Relaxed structures from a DFT study of RuCp2 adsorbed on Ru(0001) precovered with 1.3 (Cp) per nm²

They can include metastable forms and reference structures, such as a clean host or a free molecule. Learned potentials proposed many of the starting structures, and made any amorphous part.

A slab (C20H20Ru101), relaxed in rev-vdW-DF2 with the first 50 atoms held:
141
Lattice="13.5531 0 0 -6.7765 11.7373 0 0 0 27.5" pbc="T T F"
Ru 0 1.565 6
Ru 2.711 1.565 6
Ru 5.421 1.565 6
Ru 8.132 1.565 6
Ru 10.842 1.565 6
Ru -1.355 3.912 6
Ru 1.355 3.912 6
Ru 4.066 3.912 6
Ru 6.777 3.912 6
Ru 9.487 3.912 6
Ru -2.711 6.26 6
Ru 0 6.26 6
Ru 2.711 6.26 6
Ru 5.421 6.26 6
Ru 8.132 6.26 6
Ru -4.066 8.607 6
Ru -1.355 8.607 6
Ru 1.355 8.607 6
Ru 4.066 8.607 6
Ru 6.776 8.607 6
Ru -5.421 10.955 6
Ru -2.711 10.955 6
Ru 0 10.955 6
Ru 2.711 10.955 6
Ru 5.421 10.955 6
Ru 1.355 0.782 8.138
Ru 4.066 0.782 8.138
Ru 6.777 0.782 8.138
Ru 9.487 0.782 8.138
Ru 12.198 0.782 8.138
Ru 0 3.13 8.138
Ru 2.711 3.13 8.138
Ru 5.421 3.13 8.138
Ru 8.132 3.13 8.138
Ru 10.843 3.13 8.138
Ru -1.355 5.477 8.138
Ru 1.355 5.477 8.138
Ru 4.066 5.477 8.138
Ru 6.777 5.477 8.138
Ru 9.487 5.477 8.138
Ru -2.711 7.825 8.138
Ru 0 7.825 8.138
Ru 2.711 7.825 8.138
Ru 5.421 7.825 8.138
Ru 8.132 7.825 8.138
Ru -4.066 10.172 8.138
Ru -1.355 10.172 8.138
Ru 1.355 10.172 8.138
Ru 4.066 10.172 8.138
Ru 6.777 10.172 8.138
Ru 4.063 3.908 10.246
Ru -0.002 1.559 10.289
Ru 2.712 1.561 10.272
Ru 5.422 1.564 10.288
Ru 8.13 1.569 10.279
Ru 10.843 1.562 10.283
Ru -1.359 3.908 10.261
Ru 1.355 3.912 10.275
Ru 6.774 3.912 10.272
Ru 9.487 3.915 10.26
Ru -2.71 6.253 10.27
Ru -0.007 6.26 10.259
Ru 2.714 6.269 10.268
Ru 5.429 6.262 10.258
Ru 8.133 6.26 10.281
Ru -4.065 8.609 10.285
Ru -1.351 8.603 10.27
Ru 1.359 8.618 10.283
Ru 4.074 8.613 10.298
Ru 6.78 8.608 10.268
Ru -5.421 10.954 10.272
Ru -2.712 10.954 10.28
Ru 0.004 10.953 10.277
Ru 2.714 10.958 10.273
Ru 5.424 10.955 10.278
Ru 4.061 0.747 12.339
Ru 1.364 0.781 12.343
Ru 6.735 0.773 12.322
Ru 12.246 0.798 12.331
Ru -0.006 3.088 12.323
Ru 2.696 3.089 12.325
Ru 8.163 3.148 12.32
Ru 10.83 3.144 12.322
Ru 1.355 5.461 12.346
Ru 4.085 5.481 12.343
Ru 9.501 5.471 12.328
Ru -2.75 7.837 12.322
Ru 2.746 7.816 12.315
Ru 5.435 7.844 12.331
Ru 8.156 7.842 12.336
Ru -4.064 10.174 12.342
Ru -1.384 10.181 12.331
Ru 6.801 10.158 12.338
Ru 9.496 0.809 12.355
Ru 5.423 3.107 12.411
Ru -1.367 5.457 12.431
Ru 6.807 5.484 12.423
Ru -0.029 7.822 12.368
Ru 1.357 10.176 12.369
Ru 4.093 10.158 12.371
C 1.042 6.818 14.435
C 5.998 3.459 14.521
C 4.611 3.848 14.474
C 6.805 4.699 14.532
C -0.482 5.04 14.532
C 4.515 5.314 14.455
C 0.952 5.37 14.476
C 5.901 5.814 14.501
C -1.236 6.256 14.549
C -0.294 7.392 14.491
H 7.374 0.342 14.727
C 9.637 0.628 14.736
H 1.947 7.357 14.733
C 1.887 10.216 14.744
C 1.595 11.641 14.659
H 3.801 3.203 14.823
C 3.336 10.063 14.84
C 3.929 11.383 14.833
H 9.749 1.704 14.862
H -0.851 4.084 14.908
H 6.158 6.808 14.873
H 1.15 9.434 14.902
H 4.988 11.611 14.947
H 6.339 2.536 14.991
H 1.703 4.744 14.961
H 7.807 4.746 14.959
H 3.728 5.825 15.018
H -2.241 6.349 14.96
H -0.524 8.326 15.009
H 3.871 9.129 14.995
Ru 2.604 11.19 16.583
H 7.09 0.236 18.245
C 9.286 0.73 18.348
H 9.293 1.817 18.311
C 1.344 11.633 18.309
H 1.134 9.39 18.368
C 1.778 10.267 18.377
C 3.662 11.621 18.44
H 11.472 0.215 18.489
H 3.84 9.377 18.521
C 3.208 10.259 18.457

A slab (C20H20Ru101), relaxed in rev-vdW-DF2 with the first 50 atoms held:
141
Lattice="13.5531 0 0 -6.7765 11.7373 0 0 0 27.5" pbc="T T F"
Ru 0 1.565 6
Ru 2.711 1.565 6
Ru 5.421 1.565 6
Ru 8.132 1.565 6
Ru 10.842 1.565 6
Ru -1.355 3.912 6
Ru 1.355 3.912 6
Ru 4.066 3.912 6
Ru 6.777 3.912 6
Ru 9.487 3.912 6
Ru -2.711 6.26 6
Ru 0 6.26 6
Ru 2.711 6.26 6
Ru 5.421 6.26 6
Ru 8.132 6.26 6
Ru -4.066 8.607 6
Ru -1.355 8.607 6
Ru 1.355 8.607 6
Ru 4.066 8.607 6
Ru 6.776 8.607 6
Ru -5.421 10.955 6
Ru -2.711 10.955 6
Ru 0 10.955 6
Ru 2.711 10.955 6
Ru 5.421 10.955 6
Ru 1.355 0.782 8.138
Ru 4.066 0.782 8.138
Ru 6.777 0.782 8.138
Ru 9.487 0.782 8.138
Ru 12.198 0.782 8.138
Ru 0 3.13 8.138
Ru 2.711 3.13 8.138
Ru 5.421 3.13 8.138
Ru 8.132 3.13 8.138
Ru 10.843 3.13 8.138
Ru -1.355 5.477 8.138
Ru 1.355 5.477 8.138
Ru 4.066 5.477 8.138
Ru 6.777 5.477 8.138
Ru 9.487 5.477 8.138
Ru -2.711 7.825 8.138
Ru 0 7.825 8.138
Ru 2.711 7.825 8.138
Ru 5.421 7.825 8.138
Ru 8.132 7.825 8.138
Ru -4.066 10.172 8.138
Ru -1.355 10.172 8.138
Ru 1.355 10.172 8.138
Ru 4.066 10.172 8.138
Ru 6.777 10.172 8.138
Ru -2.712 6.259 10.243
Ru 0.005 1.566 10.272
Ru 2.714 1.566 10.281
Ru 5.423 1.567 10.262
Ru 8.128 1.563 10.274
Ru 10.843 1.565 10.282
Ru -1.354 3.913 10.272
Ru 1.352 3.913 10.278
Ru 4.069 3.919 10.277
Ru 6.772 3.916 10.283
Ru 9.489 3.908 10.275
Ru -0.003 6.258 10.268
Ru 2.716 6.261 10.274
Ru 5.419 6.26 10.262
Ru 8.125 6.262 10.282
Ru -4.064 8.615 10.269
Ru -1.348 8.612 10.268
Ru 1.355 8.607 10.285
Ru 4.067 8.601 10.272
Ru 6.767 8.611 10.26
Ru -5.417 10.961 10.263
Ru -2.708 10.96 10.293
Ru 0.004 10.957 10.28
Ru 2.712 10.956 10.279
Ru 5.427 10.953 10.272
Ru 1.346 0.812 12.332
Ru 9.51 0.783 12.334
Ru 12.197 0.803 12.332
Ru 0.008 3.097 12.334
Ru 10.836 3.098 12.334
Ru 2.668 3.157 12.324
Ru 8.187 3.16 12.323
Ru 6.779 5.444 12.326
Ru 9.47 5.444 12.328
Ru 1.389 5.47 12.329
Ru 4.042 5.478 12.337
Ru -2.692 7.832 12.347
Ru 2.724 7.823 12.329
Ru 8.127 7.815 12.339
Ru -4.049 10.209 12.325
Ru -1.359 10.17 12.323
Ru 1.393 10.177 12.332
Ru 4.026 10.19 12.324
Ru 4.058 0.776 12.375
Ru 6.791 0.773 12.372
Ru 5.418 3.151 12.382
Ru -1.352 5.455 12.384
Ru 0.027 7.833 12.428
Ru 5.413 7.817 12.437
Ru 6.767 10.191 12.377
C 5.45 1.862 14.244
H 5.418 3.041 14.255
C 7.805 9.286 14.44
C -0.898 5.777 14.505
C -2.252 6.273 14.454
C -0.007 6.953 14.531
C 6.323 7.471 14.538
C -2.241 7.736 14.463
C 7.751 7.831 14.469
C -0.821 8.134 14.515
C 6.464 9.824 14.51
C 5.544 8.672 14.559
H 7.674 1.582 14.733
H -4.86 9.862 14.724
C 4.302 1.115 14.815
C 6.66 1.183 14.775
H 3.263 1.443 14.784
H -3.115 5.678 14.771
H 5.974 6.51 14.92
H 1.003 6.917 14.94
H -0.495 9.098 14.907
H -0.628 4.824 14.962
H 8.512 7.232 14.974
H -3.002 8.303 15.007
H 4.535 8.741 14.966
H 6.231 10.781 14.979
C 4.814 0.018 15.596
C 6.24 0.062 15.577
H -2.573 11.002 16.092
H 0.14 11.094 16.056
Ru 5.483 1.895 16.491
H 4.175 4.494 16.848
H 6.883 4.44 16.898
C 6.221 3.744 17.409
C 4.789 3.773 17.384
C 6.631 2.623 18.202
C 4.308 2.668 18.16
H 3.266 2.418 18.337
H 7.656 2.331 18.415
C 5.448 1.956 18.664
H 5.419 1.069 19.292

A slab (C20H20Ru101), relaxed in rev-vdW-DF2 with the first 50 atoms held:
141
Lattice="13.5531 0 0 -6.7765 11.7373 0 0 0 27.5" pbc="T T F"
Ru 0 1.565 6
Ru 2.711 1.565 6
Ru 5.421 1.565 6
Ru 8.132 1.565 6
Ru 10.842 1.565 6
Ru -1.355 3.912 6
Ru 1.355 3.912 6
Ru 4.066 3.912 6
Ru 6.777 3.912 6
Ru 9.487 3.912 6
Ru -2.711 6.26 6
Ru 0 6.26 6
Ru 2.711 6.26 6
Ru 5.421 6.26 6
Ru 8.132 6.26 6
Ru -4.066 8.607 6
Ru -1.355 8.607 6
Ru 1.355 8.607 6
Ru 4.066 8.607 6
Ru 6.776 8.607 6
Ru -5.421 10.955 6
Ru -2.711 10.955 6
Ru 0 10.955 6
Ru 2.711 10.955 6
Ru 5.421 10.955 6
Ru 1.355 0.782 8.138
Ru 4.066 0.782 8.138
Ru 6.777 0.782 8.138
Ru 9.487 0.782 8.138
Ru 12.198 0.782 8.138
Ru 0 3.13 8.138
Ru 2.711 3.13 8.138
Ru 5.421 3.13 8.138
Ru 8.132 3.13 8.138
Ru 10.843 3.13 8.138
Ru -1.355 5.477 8.138
Ru 1.355 5.477 8.138
Ru 4.066 5.477 8.138
Ru 6.777 5.477 8.138
Ru 9.487 5.477 8.138
Ru -2.711 7.825 8.138
Ru 0 7.825 8.138
Ru 2.711 7.825 8.138
Ru 5.421 7.825 8.138
Ru 8.132 7.825 8.138
Ru -4.066 10.172 8.138
Ru -1.355 10.172 8.138
Ru 1.355 10.172 8.138
Ru 4.066 10.172 8.138
Ru 6.777 10.172 8.138
Ru -0.003 1.57 10.268
Ru 2.705 1.565 10.265
Ru 5.428 1.564 10.276
Ru 8.136 1.562 10.269
Ru 10.839 1.57 10.259
Ru -1.353 3.916 10.274
Ru 1.359 3.918 10.293
Ru 4.065 3.912 10.279
Ru 6.775 3.917 10.298
Ru 9.492 3.913 10.283
Ru -2.708 6.266 10.262
Ru 0.001 6.262 10.274
Ru 2.713 6.256 10.273
Ru 5.419 6.261 10.267
Ru 8.129 6.266 10.277
Ru -4.066 8.606 10.265
Ru -1.349 8.612 10.27
Ru 1.356 8.604 10.28
Ru 4.066 8.604 10.286
Ru 6.773 8.603 10.268
Ru -2.708 10.947 10.278
Ru 2.712 10.945 10.267
Ru -5.421 10.957 10.257
Ru 0.002 10.955 10.274
Ru 5.414 10.951 10.279
Ru 6.798 0.745 12.319
Ru 1.334 0.769 12.309
Ru 12.219 0.784 12.347
Ru 0.012 3.165 12.325
Ru 8.122 3.16 12.32
Ru -1.336 5.491 12.328
Ru 1.337 5.498 12.342
Ru 4.072 5.513 12.334
Ru 6.776 5.488 12.334
Ru 9.481 5.459 12.316
Ru 0.033 7.807 12.337
Ru 2.711 7.824 12.345
Ru 5.401 7.815 12.341
Ru 4.062 10.117 12.341
Ru -4.077 10.187 12.345
Ru -1.296 10.179 12.335
Ru 1.332 10.152 12.338
Ru 6.752 10.167 12.319
Ru 4.077 0.787 12.359
Ru 9.47 0.782 12.388
Ru 2.688 3.135 12.363
Ru 5.445 3.141 12.363
Ru 10.846 3.138 12.433
Ru -2.699 7.814 12.405
Ru 8.125 7.818 12.424
H 4.12 0.93 14.285
C 4.082 2.084 14.292
C 10.668 0.344 14.467
C 11.949 1.042 14.475
C 9.596 1.306 14.528
C 11.639 2.479 14.531
C -3.268 7.602 14.543
C 8.318 8.896 14.512
C -2.889 8.988 14.484
C -4.095 9.821 14.471
C 10.216 2.647 14.561
C 8.808 7.546 14.555
H 1.865 2.43 14.747
H 6.278 2.514 14.775
C 2.886 2.81 14.775
C 5.244 2.854 14.79
H -1.908 9.361 14.793
H 3.78 11.034 14.764
H -1.206 3.225 14.897
H 7.326 9.191 14.861
H 12.824 0.622 14.979
H 8.631 1.087 14.987
H 9.715 3.517 14.987
H 8.251 6.714 14.986
H -2.642 6.827 14.987
H -4.134 10.785 14.987
C 3.325 3.996 15.467
C 4.751 4.021 15.477
H 2.667 4.766 15.863
H 5.372 4.815 15.884
Ru 4.062 2.234 16.535
H -2.552 11.062 16.995
C 4.151 0.274 17.522
H 1.927 0.583 17.702
H 6.305 0.849 17.83
C 2.936 0.939 17.895
C 5.251 1.081 17.962
C 3.285 2.156 18.568
C 4.718 2.244 18.609
H 2.587 2.881 18.98
H 5.296 3.048 19.058

A slab (C20H20Ru101), relaxed in rev-vdW-DF2 with the first 50 atoms held:
141
Lattice="13.5531 0 0 -6.7765 11.7373 0 0 0 27.5" pbc="T T F"
Ru 0 1.565 6
Ru 2.711 1.565 6
Ru 5.421 1.565 6
Ru 8.132 1.565 6
Ru 10.842 1.565 6
Ru -1.355 3.912 6
Ru 1.355 3.912 6
Ru 4.066 3.912 6
Ru 6.777 3.912 6
Ru 9.487 3.912 6
Ru -2.711 6.26 6
Ru 0 6.26 6
Ru 2.711 6.26 6
Ru 5.421 6.26 6
Ru 8.132 6.26 6
Ru -4.066 8.607 6
Ru -1.355 8.607 6
Ru 1.355 8.607 6
Ru 4.066 8.607 6
Ru 6.776 8.607 6
Ru -5.421 10.955 6
Ru -2.711 10.955 6
Ru 0 10.955 6
Ru 2.711 10.955 6
Ru 5.421 10.955 6
Ru 1.355 0.782 8.138
Ru 4.066 0.782 8.138
Ru 6.777 0.782 8.138
Ru 9.487 0.782 8.138
Ru 12.198 0.782 8.138
Ru 0 3.13 8.138
Ru 2.711 3.13 8.138
Ru 5.421 3.13 8.138
Ru 8.132 3.13 8.138
Ru 10.843 3.13 8.138
Ru -1.355 5.477 8.138
Ru 1.355 5.477 8.138
Ru 4.066 5.477 8.138
Ru 6.777 5.477 8.138
Ru 9.487 5.477 8.138
Ru -2.711 7.825 8.138
Ru 0 7.825 8.138
Ru 2.711 7.825 8.138
Ru 5.421 7.825 8.138
Ru 8.132 7.825 8.138
Ru -4.066 10.172 8.138
Ru -1.355 10.172 8.138
Ru 1.355 10.172 8.138
Ru 4.066 10.172 8.138
Ru 6.777 10.172 8.138
Ru 4.06 3.906 10.242
Ru -0.002 1.558 10.289
Ru 2.71 1.56 10.271
Ru 5.423 1.563 10.285
Ru 8.132 1.571 10.278
Ru 10.842 1.562 10.283
Ru -1.36 3.908 10.261
Ru 1.353 3.912 10.273
Ru 6.774 3.912 10.269
Ru 9.488 3.916 10.259
Ru -2.709 6.254 10.27
Ru -0.008 6.261 10.26
Ru 2.715 6.268 10.273
Ru 5.428 6.261 10.264
Ru 8.133 6.259 10.28
Ru -4.064 8.609 10.286
Ru -1.351 8.604 10.269
Ru 1.359 8.619 10.283
Ru 4.074 8.613 10.298
Ru 6.779 8.607 10.269
Ru -5.421 10.954 10.272
Ru -2.711 10.954 10.28
Ru 0.004 10.953 10.276
Ru 2.714 10.96 10.274
Ru 5.423 10.955 10.278
Ru 1.365 0.782 12.343
Ru 4.062 0.751 12.338
Ru 6.738 0.779 12.321
Ru 12.246 0.799 12.33
Ru -0.007 3.087 12.324
Ru 2.693 3.086 12.326
Ru 10.827 3.145 12.323
Ru 8.166 3.151 12.321
Ru 1.351 5.459 12.337
Ru 9.501 5.472 12.328
Ru -2.747 7.84 12.322
Ru 2.739 7.824 12.313
Ru 5.439 7.845 12.33
Ru 8.156 7.843 12.335
Ru -4.063 10.176 12.343
Ru -1.383 10.183 12.331
Ru 6.8 10.16 12.337
Ru 9.497 0.811 12.362
Ru 5.42 3.117 12.385
Ru -1.368 5.46 12.429
Ru 4.082 5.483 12.351
Ru 6.807 5.49 12.432
Ru -0.021 7.822 12.381
Ru 1.355 10.181 12.363
Ru 4.093 10.161 12.375
C 4.487 4.024 14.441
C 0.977 6.922 14.444
C 5.831 3.487 14.499
C 6.753 4.641 14.536
C -0.448 5.061 14.522
C 0.967 5.464 14.463
C 4.542 5.483 14.466
C 5.973 5.844 14.521
C -0.382 7.418 14.511
C -1.266 6.236 14.552
C 1.654 11.733 14.646
H 7.474 0.518 14.72
C 9.752 0.612 14.74
C 1.823 10.287 14.731
H 3.61 3.452 14.758
H 1.851 7.501 14.756
C 3.254 10.013 14.831
C 3.957 11.279 14.842
H 9.954 1.671 14.877
H -0.765 4.084 14.888
H 6.327 6.798 14.916
H 1.017 9.574 14.879
H 6.053 2.543 15.001
H 7.76 4.578 14.951
H 1.74 4.889 14.977
H 3.791 6.069 15.002
H -2.273 6.271 14.968
H -0.667 8.351 15.002
H 3.711 9.039 14.983
H 5.029 11.416 14.972
Ru 2.604 11.184 16.579
H 7.133 0.364 18.23
C 9.355 0.719 18.349
H 9.431 1.803 18.317
H 1.014 9.471 18.345
C 1.362 11.696 18.299
C 1.71 10.306 18.363
C 3.675 11.539 18.444
H 11.504 0.067 18.5
H 3.712 9.288 18.515
C 3.137 10.208 18.451

A slab (C20H20Ru101), relaxed in rev-vdW-DF2 with the first 50 atoms held:
141
Lattice="13.5531 0 0 -6.7765 11.7373 0 0 0 27.5" pbc="T T F"
Ru 0 1.565 6
Ru 2.711 1.565 6
Ru 5.421 1.565 6
Ru 8.132 1.565 6
Ru 10.842 1.565 6
Ru -1.355 3.912 6
Ru 1.355 3.912 6
Ru 4.066 3.912 6
Ru 6.777 3.912 6
Ru 9.487 3.912 6
Ru -2.711 6.26 6
Ru 0 6.26 6
Ru 2.711 6.26 6
Ru 5.421 6.26 6
Ru 8.132 6.26 6
Ru -4.066 8.607 6
Ru -1.355 8.607 6
Ru 1.355 8.607 6
Ru 4.066 8.607 6
Ru 6.776 8.607 6
Ru -5.421 10.955 6
Ru -2.711 10.955 6
Ru 0 10.955 6
Ru 2.711 10.955 6
Ru 5.421 10.955 6
Ru 1.355 0.782 8.138
Ru 4.066 0.782 8.138
Ru 6.777 0.782 8.138
Ru 9.487 0.782 8.138
Ru 12.198 0.782 8.138
Ru 0 3.13 8.138
Ru 2.711 3.13 8.138
Ru 5.421 3.13 8.138
Ru 8.132 3.13 8.138
Ru 10.843 3.13 8.138
Ru -1.355 5.477 8.138
Ru 1.355 5.477 8.138
Ru 4.066 5.477 8.138
Ru 6.777 5.477 8.138
Ru 9.487 5.477 8.138
Ru -2.711 7.825 8.138
Ru 0 7.825 8.138
Ru 2.711 7.825 8.138
Ru 5.421 7.825 8.138
Ru 8.132 7.825 8.138
Ru -4.066 10.172 8.138
Ru -1.355 10.172 8.138
Ru 1.355 10.172 8.138
Ru 4.066 10.172 8.138
Ru 6.777 10.172 8.138
Ru -0.001 1.564 10.28
Ru 2.707 1.559 10.269
Ru 5.413 1.564 10.261
Ru 8.133 1.569 10.265
Ru 10.845 1.571 10.252
Ru -1.354 3.916 10.273
Ru 1.354 3.917 10.285
Ru 4.068 3.91 10.272
Ru 6.782 3.917 10.273
Ru 9.491 3.917 10.287
Ru -2.709 6.264 10.272
Ru -0.002 6.26 10.272
Ru 2.708 6.262 10.281
Ru 5.425 6.261 10.269
Ru 8.134 6.264 10.277
Ru -4.063 8.606 10.277
Ru -1.359 8.605 10.282
Ru 1.357 8.604 10.277
Ru 4.066 8.608 10.279
Ru 6.775 8.607 10.274
Ru -5.42 10.956 10.27
Ru -2.713 10.955 10.271
Ru -0.002 10.957 10.28
Ru 2.712 10.953 10.255
Ru 5.419 10.954 10.272
Ru 1.364 0.78 12.328
Ru 9.5 0.781 12.347
Ru 0.024 3.148 12.335
Ru 2.668 3.142 12.325
Ru 8.166 3.168 12.334
Ru 10.839 3.165 12.337
Ru -1.354 5.474 12.34
Ru 1.354 5.482 12.343
Ru 4.057 5.495 12.33
Ru 6.79 5.505 12.334
Ru 9.488 5.477 12.342
Ru -2.711 7.822 12.345
Ru 0.008 7.826 12.342
Ru 2.703 7.796 12.337
Ru 5.428 7.794 12.331
Ru 8.137 7.821 12.34
Ru -1.36 10.125 12.326
Ru 1.339 10.139 12.326
Ru -4.078 10.163 12.334
Ru 6.804 10.155 12.325
Ru 4.054 0.772 12.432
Ru 6.765 0.768 12.355
Ru 12.222 0.789 12.397
Ru 5.41 3.151 12.356
Ru 4.077 10.146 12.43
C 6.5 2.154 14.443
C 12.207 0.161 14.522
C 9.86 0.494 14.46
C 6.3 0.718 14.49
C 11.169 1.154 14.472
C 4.192 1.769 14.548
C 5.214 2.825 14.494
C 4.776 10.572 14.543
C 3.356 10.784 14.516
C 4.842 0.494 14.553
H 7.436 2.649 14.727
H 11.306 2.188 14.802
H 3.184 1.943 14.925
H 2.632 10.06 14.897
H 7.002 0.038 14.974
H 13.186 0.343 14.965
H 9.025 0.93 15.015
H 5.081 3.795 14.977
H 5.25 7.347 14.972
H 5.256 9.695 14.982
H -5.686 10.143 14.954
H -2.377 11.326 14.973
H 7.373 5.682 15.143
H -3.703 8.379 15.376
C 5.722 7.016 15.899
C -5.37 9.782 15.935
C 6.83 6.11 15.989
C -4.305 8.848 16.154
Ru 7.383 8.003 16.938
C 5.312 7.354 17.23
C 7.646 10.158 17.21
C 7.103 5.884 17.378
H 6.832 10.859 17.383
H 4.488 8.013 17.497
C -4.181 8.648 17.568
H 7.883 5.242 17.781
C 6.165 6.654 18.145
H -3.461 7.998 18.059
C -5.17 9.457 18.221
H 6.108 6.694 19.23
H -5.328 9.53 19.294
